Relaxed point defects in HfFeCo2 (P4/mmm)

Each is one defect in a periodic cell, named by the atoms that it adds and removes. Nearby atoms may have rearranged, and its site needn't be the most stable one. Unless it was free, the lattice is the bulk crystal's, which may come from another functional.

One interstitial H atom (Co16Fe8HHf8, net moment 47.3 μB), relaxed in r2SCAN with the lattice free:
33
Lattice="0 0 12.05 6.0503 0 18.075 0 6.0504 -18.075" pbc="T T T"
Co 1.511 4.55 -7.696
Hf 0.004 3.024 -6.026
Hf 3.05 6.028 -6.026
Co 1.511 4.55 -4.357
Co 1.511 4.535 -1.671
H 1.511 1.517 -0.001
Hf 3.05 3.056 -0.001
Hf 6.022 6.028 -0.001
Co 1.511 1.517 1.721
Co 1.511 4.535 1.668
Co 4.536 4.542 1.668
Fe 3.027 3.033 3.018
Co 1.511 1.517 4.358
Co 4.536 4.542 4.354
Hf 0.004 0.011 6.024
Hf 3.017 3.024 6.024
Co 1.511 1.517 7.689
Co 4.536 4.542 7.693
Fe 3.027 3.033 9.029
Fe 6.045 3.033 9.043
Co 1.511 1.517 10.326
Co 4.529 1.517 10.379
Co 4.536 4.542 10.379
Co 4.529 1.517 13.718
Fe 3.027 0.001 15.068
Fe 6.045 3.033 15.054
Co 4.543 1.517 16.404
Hf 3.017 0.011 18.074
Hf 6.022 3.056 18.074
Co 4.543 1.517 19.743
Fe 3.027 0.001 21.079
Fe 6.045 0.001 21.093
Fe 6.045 0.001 27.104
